Relaxed structures: Fm-3m Au(110) on R-3m B(11-20)

3 cells of Au(110) on 1 of B(11-20), with [1-1-2] along [1-10-1]; the film is strained by +1.4% and −2.8% in the plane and +1.3% along its normal. The learned potential PET-MAD placed the film on the substrate, for up to three pairs of terminations. DFT then relaxed up to 6 Å on each side of the interface, with the rest of the substrate held and the rest of the film rigid, and the same atoms of each slab alone.

The interface (Au24B84), relaxed in r2SCAN+rVV10:
108
Lattice="5.0373 0 0 0.2787 7.0191 0 0 0 43.2" pbc="T T F"
B 0.835 3.04 7.29
B 4.486 3.967 7.283
B 4.484 2.414 7.809
B 0.832 4.593 7.812
B 0.917 1.841 8.639
B 1.855 3.441 8.604
B 3.467 3.571 8.602
B 4.403 5.17 8.636
B 1.769 0.564 9.481
B 4.357 2.305 9.483
B 0.964 4.705 9.487
B 3.55 6.45 9.484
B 0.875 2.989 10.034
B 4.447 4.022 10.027
B 3.358 1.127 10.098
B 1.964 5.889 10.096
B 0.84 0.085 10.984
B 1.862 1.534 10.984
B 3.457 5.478 10.986
B 4.479 6.931 10.988
B 3.372 1.17 11.856
B 1.945 5.848 11.853
B 0.859 2.991 11.981
B 4.457 4.028 11.981
B 1.799 0.519 12.419
B 3.517 6.5 12.419
B 4.334 2.331 12.553
B 0.982 4.688 12.553
B 0.823 1.96 13.424
B 1.828 3.439 13.424
B 3.488 3.58 13.424
B 4.494 5.06 13.424
B 4.334 2.331 14.295
B 0.982 4.688 14.295
B 1.799 0.519 14.429
B 3.517 6.5 14.429
B 0.859 2.991 14.867
B 4.457 4.028 14.867
B 3.361 1.179 15.001
B 1.955 5.84 15.001
B 0.83 0.07 15.872
B 1.836 1.55 15.872
B 3.481 5.469 15.872
B 4.487 6.949 15.872
B 3.361 1.179 16.743
B 1.955 5.84 16.743
B 0.859 2.991 16.877
B 4.457 4.028 16.877
B 1.799 0.519 17.315
B 3.517 6.5 17.315
B 4.334 2.331 17.449
B 0.982 4.688 17.449
B 0.823 1.96 18.32
B 1.828 3.439 18.32
B 3.488 3.58 18.32
B 4.494 5.06 18.32
B 4.334 2.331 19.191
B 0.982 4.688 19.191
B 1.799 0.519 19.325
B 3.517 6.5 19.325
B 0.858 2.986 19.765
B 4.455 4.021 19.772
B 3.367 1.179 19.928
B 1.956 5.846 19.863
B 3.478 5.454 20.71
B 0.843 0.044 20.775
B 1.847 1.518 20.823
B 4.496 6.927 20.757
B 1.983 5.795 21.59
B 3.377 1.109 21.702
B 4.484 3.942 21.723
B 0.881 2.915 21.834
B 3.58 6.393 22.205
B 1.827 0.441 22.259
B 0.983 4.655 22.273
B 4.334 2.273 22.439
B 4.449 5.143 23.037
B 1.841 3.499 23.241
B 3.498 3.609 23.189
B 0.834 1.924 23.341
B 0.914 4.82 23.981
B 4.389 2.463 24.187
B 4.476 4.163 24.526
Au 1.77 6.836 24.492
B 0.863 3.172 24.701
Au 2.727 2.082 25.544
Au 4.405 5.886 25.774
Au 0.712 3.375 26.98
Au 2.099 5.803 27.033
Au 4.295 1.048 27.348
Au 3.212 3.453 28.524
Au 1.656 1.085 28.634
Au 4.918 5.667 28.674
Au 0.703 3.365 30.022
Au 4.024 1.061 30.138
Au 2.444 5.708 30.063
Au 1.448 1.038 31.563
Au 3.22 3.377 31.563
Au 4.992 5.717 31.563
Au 3.968 1.038 33.006
Au 0.703 3.377 33.006
Au 2.475 5.717 33.006
Au 1.45 1.034 34.583
Au 3.222 3.373 34.583
Au 4.994 5.713 34.583
Au 3.97 1.033 35.888
Au 0.705 3.373 35.888
Au 2.477 5.712 35.888

The strained slab of Fm-3m Au(110) alone (Au24), relaxed in r2SCAN+rVV10:
24
Lattice="5.0373 0 0 0.2787 7.0191 0 0 0 24" pbc="T T F"
Au 1.495 0.873 6.925
Au 3.267 3.213 6.925
Au 5.039 5.553 6.925
Au 4.011 0.873 8.233
Au 0.746 3.212 8.233
Au 2.518 5.552 8.233
Au 1.491 0.874 9.806
Au 3.263 3.214 9.806
Au 5.035 5.554 9.806
Au 4.01 0.875 11.252
Au 0.745 3.215 11.252
Au 2.517 5.555 11.252
Au 1.491 0.876 12.75
Au 3.264 3.215 12.75
Au 5.035 5.555 12.75
Au 4.012 0.876 14.193
Au 0.746 3.216 14.193
Au 2.518 5.555 14.193
Au 1.493 0.872 15.77
Au 3.265 3.211 15.77
Au 5.037 5.551 15.77
Au 4.013 0.871 17.075
Au 0.748 3.211 17.075
Au 2.52 5.551 17.075
